Relaxed structures from a DFT study of As on Ru's site at the top of the slip by 1/3[1-100] on (0001) in Ru (P63/mmc)

They can include metastable forms and reference structures, such as a clean host or a free molecule. Learned potentials proposed many of the starting structures, and made any amorphous part.

A guest at one site (AsRu119), relaxed in r2SCAN with the slip held:
120
Lattice="8.1128 -4.6839 0 0 9.3679 0 0 0.8743 21.4274" pbc="T T T"
Ru 5.409 -1.562 0.99
Ru 1.353 0.779 0.995
Ru 4.056 0.779 0.995
Ru 6.763 0.78 0.995
Ru 0 3.122 1
Ru 2.704 3.125 0.988
Ru 5.409 3.122 1
Ru 1.352 5.466 0.994
Ru 4.057 5.466 0.994
Ru 6.759 5.464 0.995
Ru 0 7.806 0.99
Ru 2.704 7.809 1
Ru 4.053 -0.782 3.138
Ru 6.763 -0.787 3.142
Ru 0.001 1.561 3.128
Ru 2.704 1.563 3.145
Ru 5.407 1.561 3.128
Ru 1.348 3.905 3.127
Ru 4.061 3.905 3.127
Ru 6.758 3.897 3.142
Ru 0.002 6.248 3.137
Ru 5.407 6.248 3.137
Ru 2.704 6.251 3.14
Ru 1.355 8.586 3.138
Ru 6.765 0.774 5.245
Ru 2.704 3.139 5.22
Ru 6.757 5.458 5.245
Ru 5.404 -1.558 5.254
Ru 1.351 0.779 5.257
Ru 4.057 0.779 5.257
Ru 0.008 3.12 5.262
Ru 5.401 3.12 5.262
Ru 1.353 5.46 5.253
Ru 4.056 5.46 5.253
Ru 0.005 7.81 5.254
Ru 2.704 7.811 5.272
Ru 8.111 1.561 7.341
Ru 2.704 6.233 7.349
Ru 5.41 6.245 7.341
Ru 8.01 -3.123 7.352
Ru 4.063 -0.805 7.414
Ru 6.763 -0.788 7.358
As 2.704 1.59 7.37
Ru 5.511 1.561 7.352
Ru 1.327 3.928 7.394
Ru 4.082 3.928 7.394
Ru 6.758 3.896 7.358
Ru 1.346 8.563 7.414
Ru 1.355 1.651 9.616
Ru 4.054 1.651 9.616
Ru 6.751 -3.024 9.674
Ru 2.704 -0.722 9.702
Ru 5.425 -0.689 9.682
Ru 8.102 -0.68 9.673
Ru 6.77 1.66 9.674
Ru 2.704 4.012 9.674
Ru 5.419 4.004 9.673
Ru 8.096 3.995 9.682
Ru 1.349 6.343 9.666
Ru 4.059 6.343 9.666
Ru 0.012 2.43 11.747
Ru 5.396 2.43 11.747
Ru 5.409 -2.249 11.777
Ru 1.354 0.098 11.775
Ru 4.055 0.098 11.775
Ru 6.761 0.096 11.781
Ru 2.704 2.433 11.751
Ru 8.112 2.435 11.777
Ru 1.351 4.779 11.775
Ru 4.058 4.779 11.775
Ru 6.761 4.78 11.781
Ru 2.704 7.118 11.77
Ru 6.764 -3.026 13.888
Ru 2.704 -0.688 13.896
Ru 5.407 -0.686 13.887
Ru 1.357 1.657 13.89
Ru 4.051 1.657 13.89
Ru 6.758 1.658 13.888
Ru 0.002 3.995 13.888
Ru 2.704 3.991 13.884
Ru 5.407 3.995 13.888
Ru 1.352 6.339 13.891
Ru 4.057 6.339 13.891
Ru 0.002 8.682 13.887
Ru 5.409 -2.248 16.035
Ru 1.351 0.093 16.035
Ru 4.057 0.093 16.035
Ru 6.761 0.093 16.031
Ru 0 2.436 16.029
Ru 2.704 2.436 16.035
Ru 5.409 2.436 16.029
Ru 8.112 2.436 16.035
Ru 1.351 4.778 16.033
Ru 4.058 4.778 16.033
Ru 6.761 4.776 16.031
Ru 2.704 7.119 16.035
Ru 6.762 -3.029 18.167
Ru 2.704 -0.685 18.168
Ru 5.408 -0.686 18.164
Ru 1.353 1.655 18.162
Ru 4.056 1.655 18.162
Ru 6.759 1.655 18.167
Ru 0 3.996 18.166
Ru 2.704 3.997 18.156
Ru 5.408 3.996 18.166
Ru 1.351 6.338 18.166
Ru 4.058 6.338 18.166
Ru 0.001 8.682 18.164
Ru 5.409 -2.247 20.29
Ru 1.353 0.093 20.29
Ru 4.056 0.093 20.29
Ru 6.763 0.093 20.289
Ru 0.003 2.436 20.285
Ru 2.704 2.438 20.303
Ru 5.406 2.436 20.285
Ru 8.112 2.436 20.29
Ru 1.352 4.776 20.287
Ru 4.056 4.776 20.287
Ru 6.759 4.777 20.289
Ru 2.704 7.121 20.284

A guest at one site (AsRu119), relaxed in r2SCAN with the slip held:
120
Lattice="8.1128 -4.6839 0 0 9.3679 0 0 0.8743 21.4274" pbc="T T T"
Ru 5.407 -1.56 0.994
Ru 8.11 -1.556 0.988
Ru 1.352 0.779 1.012
Ru 4.06 0.78 0.987
Ru 6.759 0.779 0.989
Ru 2.707 3.128 0.988
Ru 5.41 3.124 0.994
Ru 8.108 3.12 0.988
Ru 1.352 5.463 0.993
Ru 4.058 5.463 0.989
Ru 6.757 5.463 0.987
Ru 2.709 7.804 0.988
Ru 8.111 -3.124 3.104
Ru 4.059 -0.782 3.134
Ru 6.758 -0.778 3.134
Ru 2.706 1.56 3.104
Ru 5.408 1.561 3.136
Ru 8.111 1.558 3.129
Ru 1.352 3.907 3.132
Ru 4.059 3.906 3.134
Ru 6.758 3.902 3.134
Ru 2.706 6.242 3.129
Ru 5.409 6.245 3.136
Ru 1.352 8.592 3.115
Ru 1.352 5.47 5.247
Ru 5.413 -1.561 5.254
As 1.352 0.79 5.327
Ru 4.064 0.765 5.262
Ru 6.762 0.78 5.257
Ru 0.002 3.149 5.259
Ru 2.703 3.149 5.259
Ru 5.404 3.123 5.254
Ru 8.091 3.105 5.255
Ru 6.754 5.449 5.262
Ru 4.055 5.464 5.257
Ru 2.726 7.789 5.255
Ru 8.064 -3.107 7.425
Ru 4.057 -0.798 7.366
Ru 6.757 -0.768 7.357
Ru 2.753 1.577 7.425
Ru 5.399 1.556 7.359
Ru 1.352 3.918 7.359
Ru 4.06 3.916 7.357
Ru 6.76 3.886 7.366
Ru 0.016 6.239 7.357
Ru 2.689 6.239 7.357
Ru 5.418 6.24 7.359
Ru 1.352 8.573 7.392
Ru 6.76 -3.028 9.663
Ru 2.715 -0.684 9.677
Ru 5.406 -0.685 9.666
Ru 1.352 1.627 9.654
Ru 4.058 1.656 9.663
Ru 6.762 1.656 9.668
Ru 0.006 3.998 9.666
Ru 2.698 3.998 9.666
Ru 5.411 3.999 9.666
Ru 8.102 4 9.677
Ru 4.055 6.339 9.668
Ru 1.352 6.352 9.665
Ru 5.404 -2.248 11.775
Ru 1.352 0.094 11.773
Ru 4.058 0.097 11.772
Ru 6.763 0.09 11.766
Ru 0.003 2.435 11.772
Ru 2.701 2.435 11.772
Ru 5.413 2.436 11.775
Ru 8.111 2.434 11.772
Ru 1.352 4.778 11.765
Ru 4.054 4.774 11.766
Ru 6.759 4.781 11.772
Ru 2.706 7.118 11.772
Ru 6.762 -3.028 13.886
Ru 2.705 -0.687 13.891
Ru 5.409 -0.685 13.888
Ru 1.352 1.652 13.89
Ru 4.055 1.656 13.886
Ru 6.76 1.652 13.889
Ru 0.001 3.999 13.888
Ru 2.703 3.999 13.888
Ru 5.409 3.999 13.888
Ru 1.352 6.338 13.888
Ru 4.057 6.336 13.889
Ru -0.001 8.681 13.891
Ru 5.409 -2.249 16.033
Ru 1.352 0.093 16.032
Ru 4.056 0.094 16.034
Ru 6.761 0.094 16.031
Ru 0 2.435 16.03
Ru 2.704 2.435 16.03
Ru 5.409 2.435 16.033
Ru 8.111 2.436 16.035
Ru 1.352 4.778 16.033
Ru 4.056 4.777 16.031
Ru 6.761 4.778 16.034
Ru 2.706 7.12 16.035
Ru 6.764 -3.03 18.162
Ru 2.704 -0.685 18.162
Ru 5.407 -0.686 18.164
Ru 1.352 1.655 18.171
Ru 4.053 1.654 18.162
Ru 6.76 1.655 18.167
Ru 0.001 3.997 18.16
Ru 2.704 3.997 18.16
Ru 5.41 3.998 18.164
Ru 1.352 6.337 18.164
Ru 4.058 6.339 18.167
Ru 0 8.683 18.162
Ru 5.409 -2.248 20.285
Ru 1.352 0.095 20.292
Ru 4.054 0.095 20.294
Ru 6.761 0.094 20.282
Ru 0.002 2.436 20.29
Ru 2.702 2.436 20.29
Ru 5.408 2.436 20.285
Ru 1.352 4.774 20.293
Ru 4.056 4.778 20.282
Ru 6.763 4.779 20.294
Ru -0.001 7.119 20.284
Ru 2.705 7.119 20.284

A guest at one site (AsRu119), relaxed in r2SCAN with the slip held:
120
Lattice="8.1128 -4.6839 0 0 9.3679 0 0 0.8743 21.4274" pbc="T T T"
Ru 5.411 -1.563 0.989
Ru 8.109 -1.559 0.991
Ru 1.344 0.777 0.969
Ru 4.065 0.777 0.969
Ru 6.761 0.779 0.987
Ru 2.704 3.131 0.974
Ru 5.413 3.125 0.991
Ru 8.11 3.121 0.989
Ru 1.352 5.468 0.987
Ru 4.057 5.468 0.987
Ru 6.76 5.463 0.987
Ru 2.704 7.8 0.988
Ru 8.082 -3.107 3.14
Ru 4.06 -0.813 3.138
Ru 6.758 -0.778 3.141
As 2.704 1.553 3.111
Ru 5.439 1.577 3.14
Ru 1.324 3.924 3.138
Ru 4.084 3.924 3.138
Ru 6.763 3.906 3.141
Ru 0.001 6.244 3.14
Ru 2.704 6.243 3.138
Ru 5.408 6.244 3.14
Ru 1.349 8.555 3.138
Ru 5.412 -1.563 5.264
Ru 8.112 -1.557 5.265
Ru 1.355 0.779 5.282
Ru 4.054 0.779 5.282
Ru 6.762 0.776 5.265
Ru 2.704 3.12 5.277
Ru 5.41 3.127 5.265
Ru 8.11 3.121 5.264
Ru 1.356 5.471 5.263
Ru 4.053 5.471 5.263
Ru 6.76 5.46 5.265
Ru 2.704 7.804 5.261
Ru 2.704 1.566 7.349
Ru 8.1 -3.125 7.37
Ru 4.069 -0.781 7.373
Ru 6.755 -0.788 7.36
Ru 5.421 1.559 7.37
Ru 8.111 1.555 7.363
Ru 1.362 3.913 7.374
Ru 4.046 3.913 7.374
Ru 6.766 3.895 7.36
Ru 5.411 6.239 7.363
Ru 2.704 6.254 7.361
Ru 1.34 8.587 7.373
Ru 6.752 -3.025 9.672
Ru 2.704 -0.695 9.666
Ru 5.412 -0.678 9.67
Ru 1.359 1.653 9.669
Ru 4.05 1.653 9.669
Ru 6.769 1.659 9.672
Ru 0.001 3.991 9.669
Ru 2.704 3.991 9.666
Ru 5.408 3.991 9.669
Ru 8.11 4.005 9.67
Ru 1.345 6.342 9.665
Ru 4.063 6.342 9.665
Ru 5.408 -2.247 11.773
Ru 1.354 0.093 11.772
Ru 4.054 0.093 11.772
Ru 6.763 0.095 11.773
Ru 0.002 2.434 11.77
Ru 2.704 2.435 11.77
Ru 5.406 2.434 11.77
Ru 1.352 4.778 11.769
Ru 4.057 4.778 11.769
Ru 6.758 4.778 11.773
Ru 0.001 7.121 11.773
Ru 2.704 7.119 11.771
Ru 6.762 -3.029 13.888
Ru 2.704 -0.687 13.889
Ru 5.408 -0.687 13.888
Ru 1.353 1.655 13.888
Ru 4.055 1.655 13.888
Ru 6.76 1.655 13.888
Ru 0.002 3.996 13.887
Ru 2.704 3.998 13.884
Ru 5.407 3.996 13.887
Ru 1.352 6.339 13.889
Ru 4.057 6.339 13.889
Ru 0 8.681 13.888
Ru 5.409 -2.248 16.034
Ru 1.352 0.094 16.031
Ru 4.057 0.094 16.031
Ru 6.763 0.092 16.033
Ru 0.002 2.437 16.03
Ru 2.704 2.435 16.043
Ru 5.407 2.437 16.03
Ru 1.352 4.777 16.029
Ru 4.056 4.777 16.029
Ru 6.759 4.776 16.033
Ru 0 7.12 16.034
Ru 2.704 7.121 16.031
Ru 6.761 -3.029 18.162
Ru 2.704 -0.685 18.167
Ru 5.409 -0.687 18.163
Ru 1.353 1.655 18.164
Ru 4.056 1.655 18.164
Ru 6.76 1.655 18.162
Ru 0.003 3.996 18.168
Ru 2.704 3.997 18.162
Ru 5.405 3.996 18.168
Ru 1.352 6.339 18.163
Ru 4.056 6.339 18.163
Ru 0 8.681 18.163
Ru 5.409 -2.248 20.282
Ru 8.11 -2.246 20.282
Ru 1.354 0.09 20.284
Ru 4.055 0.09 20.284
Ru 6.763 0.092 20.289
Ru 2.704 2.438 20.303
Ru 5.412 2.438 20.282
Ru 1.349 4.779 20.282
Ru 4.06 4.779 20.282
Ru 6.758 4.776 20.289
Ru 0 7.12 20.282
Ru 2.704 7.121 20.287

A guest at one site (AsRu119), relaxed in r2SCAN with the slip held:
120
Lattice="8.1128 -4.6839 0 0 9.3679 0 0 0.8743 21.4274" pbc="T T T"
Ru 5.411 -1.564 0.994
Ru 8.111 -1.525 0.994
As 1.352 0.782 0.993
Ru 4.091 0.765 0.994
Ru 6.762 0.78 0.994
Ru 5.406 3.12 0.994
Ru 8.085 3.102 0.995
Ru 2.706 3.159 0.994
Ru 6.726 5.449 0.994
Ru 1.352 5.468 0.994
Ru 4.056 5.464 0.994
Ru 2.732 7.786 0.995
Ru 4.057 -0.78 3.146
Ru 6.757 -0.78 3.145
Ru 5.411 1.562 3.147
Ru 8.112 1.56 3.147
Ru 1.352 3.908 3.144
Ru 4.06 3.903 3.145
Ru 6.76 3.904 3.146
Ru 2.705 6.244 3.147
Ru 5.406 6.246 3.147
Ru 8.109 -3.121 3.162
Ru 2.709 1.563 3.162
Ru 1.352 8.577 3.166
Ru 5.406 -1.559 5.258
Ru 1.352 0.78 5.257
Ru 4.055 0.779 5.266
Ru 6.76 0.778 5.265
Ru 0 3.128 5.261
Ru 2.704 3.128 5.261
Ru 5.411 3.125 5.258
Ru 8.108 3.119 5.268
Ru 1.352 5.465 5.255
Ru 4.057 5.462 5.265
Ru 6.762 5.463 5.266
Ru 2.709 7.803 5.268
Ru 8.111 -3.113 7.368
Ru 4.049 -0.776 7.363
Ru 6.759 -0.784 7.365
Ru 2.706 1.571 7.368
Ru 5.411 1.558 7.364
Ru 1.352 3.901 7.351
Ru 4.058 3.9 7.365
Ru 6.768 3.908 7.363
Ru -0.001 6.241 7.366
Ru 2.705 6.241 7.366
Ru 5.406 6.242 7.364
Ru 1.352 8.583 7.368
Ru 6.759 -3.03 9.666
Ru 2.704 -0.686 9.671
Ru 5.41 -0.688 9.665
Ru 1.352 1.644 9.667
Ru 4.058 1.654 9.666
Ru 6.761 1.658 9.67
Ru 0 3.997 9.663
Ru 2.704 3.997 9.663
Ru 5.407 3.996 9.665
Ru 1.352 6.344 9.666
Ru 4.056 6.342 9.67
Ru 0 8.682 9.671
Ru 5.41 -2.248 11.769
Ru 1.352 0.093 11.771
Ru 4.057 0.094 11.77
Ru 6.763 0.093 11.767
Ru 0.002 2.436 11.765
Ru 2.703 2.436 11.765
Ru 5.407 2.436 11.769
Ru 1.352 4.778 11.767
Ru 4.054 4.777 11.767
Ru 6.76 4.778 11.77
Ru 0 7.12 11.771
Ru 2.705 7.12 11.771
Ru 6.763 -3.03 13.884
Ru 2.705 -0.686 13.885
Ru 5.407 -0.685 13.885
Ru 1.352 1.656 13.899
Ru 4.054 1.654 13.884
Ru 6.76 1.655 13.888
Ru 0.002 3.996 13.883
Ru 2.702 3.996 13.883
Ru 5.41 3.999 13.885
Ru 1.352 6.337 13.886
Ru 4.057 6.339 13.888
Ru -0.001 8.682 13.885
Ru 5.408 -2.249 16.029
Ru 1.352 0.092 16.03
Ru 4.055 0.095 16.037
Ru 6.76 0.094 16.029
Ru 0.001 2.436 16.031
Ru 2.704 2.436 16.031
Ru 5.409 2.435 16.029
Ru 1.352 4.778 16.035
Ru 4.057 4.778 16.029
Ru 6.763 4.779 16.037
Ru -0.001 7.119 16.03
Ru 2.705 7.119 16.03
Ru 6.759 -3.032 18.157
Ru 2.709 -0.688 18.159
Ru 5.407 -0.686 18.165
Ru 1.352 1.654 18.176
Ru 4.058 1.652 18.157
Ru 6.761 1.655 18.161
Ru 0.001 4.001 18.157
Ru 2.703 4.001 18.157
Ru 5.41 3.998 18.165
Ru 8.108 3.996 18.159
Ru 1.352 6.338 18.165
Ru 4.057 6.338 18.161
Ru 5.408 -2.247 20.282
Ru 8.106 -2.245 20.265
Ru 1.352 0.086 20.266
Ru 4.059 0.093 20.288
Ru 6.758 0.094 20.282
Ru 2.711 2.439 20.265
Ru 5.41 2.437 20.282
Ru 1.352 4.781 20.284
Ru 4.059 4.778 20.282
Ru 6.759 4.777 20.288
Ru 0.002 7.117 20.282
Ru 2.703 7.117 20.282

A guest at one site (AsRu119), relaxed in r2SCAN with the slip held:
120
Lattice="8.1128 -4.6839 0 0 9.3679 0 0 0.8743 21.4274" pbc="T T T"
Ru 5.406 -1.559 0.994
Ru 1.352 0.78 0.98
Ru 4.06 0.779 1.003
Ru 6.76 0.78 0.999
Ru -0.001 3.128 1
Ru 2.705 3.128 1
Ru 5.411 3.125 0.994
Ru 8.108 3.119 1.002
Ru 1.352 5.462 0.994
Ru 4.057 5.464 0.999
Ru 6.757 5.463 1.003
Ru 2.709 7.803 1.002
Ru 4.052 -0.78 3.138
Ru 6.76 -0.779 3.143
Ru 0.002 1.562 3.14
Ru 2.702 1.562 3.14
Ru 5.409 1.56 3.145
Ru 8.111 1.56 3.143
Ru 1.352 3.902 3.136
Ru 4.057 3.905 3.143
Ru 6.765 3.904 3.138
Ru 2.706 6.244 3.143
Ru 5.408 6.244 3.145
Ru 1.352 8.588 3.142
Ru 5.407 -1.56 5.258
Ru 8.112 -1.561 5.26
Ru 1.352 0.784 5.253
Ru 4.052 0.778 5.263
Ru 6.76 0.782 5.257
Ru 2.706 3.123 5.26
Ru 5.41 3.124 5.258
Ru 1.352 5.462 5.259
Ru 4.057 5.466 5.257
Ru 6.765 5.462 5.263
Ru 0.003 7.806 5.264
Ru 2.702 7.806 5.264
Ru 8.106 -3.118 7.367
Ru 4.056 -0.786 7.362
Ru 6.761 -0.777 7.36
Ru 2.711 1.566 7.367
Ru 5.403 1.56 7.362
Ru 1.352 3.901 7.356
Ru 4.056 3.907 7.36
Ru 6.761 3.898 7.362
Ru 0.004 6.241 7.362
Ru 2.7 6.241 7.362
Ru 5.415 6.244 7.362
Ru 1.352 8.596 7.369
Ru 6.76 -3.032 9.663
Ru 2.704 -0.685 9.663
Ru 5.407 -0.682 9.665
Ru 1.352 1.646 9.674
Ru 4.057 1.652 9.663
Ru 6.76 1.657 9.667
Ru 0.001 3.994 9.658
Ru 2.703 3.994 9.658
Ru 5.41 4.002 9.665
Ru 1.352 6.341 9.665
Ru 4.057 6.341 9.667
Ru 0 8.683 9.663
Ru 5.409 -2.248 11.766
Ru 1.352 0.091 11.772
Ru 4.056 0.095 11.772
Ru 6.762 0.093 11.764
Ru 0.003 2.435 11.768
Ru 2.702 2.435 11.768
Ru 5.408 2.436 11.766
Ru 1.352 4.779 11.768
Ru 4.055 4.777 11.764
Ru 6.762 4.779 11.772
Ru 0 7.12 11.767
Ru 2.704 7.12 11.767
Ru 6.758 -3.03 13.88
Ru 2.71 -0.688 13.883
Ru 5.408 -0.685 13.888
Ru 1.352 1.652 13.903
Ru 4.059 1.654 13.88
Ru 6.76 1.653 13.881
Ru 0.002 4.002 13.879
Ru 2.703 4.002 13.879
Ru 5.41 3.999 13.888
Ru 8.107 3.996 13.883
Ru 1.352 6.336 13.889
Ru 4.057 6.337 13.881
Ru 5.408 -2.248 16.027
Ru 8.105 -2.245 16.004
Ru 1.352 0.085 16.007
Ru 4.06 0.092 16.03
Ru 6.759 0.094 16.03
Ru 2.712 2.439 16.004
Ru 5.409 2.436 16.027
Ru 1.352 4.784 16.028
Ru 4.059 4.778 16.03
Ru 6.757 4.776 16.03
Ru 0 7.117 16.027
Ru 2.704 7.117 16.027
Ru 6.733 -3.044 18.165
Ru 2.731 -0.704 18.167
Ru 5.411 -0.689 18.166
Ru 4.084 1.64 18.165
As 1.352 1.658 18.154
Ru 6.762 1.655 18.165
Ru 0 4.028 18.164
Ru 2.705 4.028 18.164
Ru 5.406 3.995 18.166
Ru 8.086 3.979 18.167
Ru 1.352 6.344 18.166
Ru 4.055 6.339 18.165
Ru 5.407 -2.247 20.295
Ru 8.109 -2.246 20.316
Ru 1.352 0.089 20.315
Ru 4.059 0.093 20.293
Ru 6.758 0.095 20.294
Ru 2.708 2.438 20.316
Ru 5.411 2.437 20.295
Ru 1.352 4.783 20.292
Ru 4.059 4.779 20.294
Ru 6.758 4.777 20.293
Ru 0 7.116 20.296
Ru 2.704 7.116 20.296
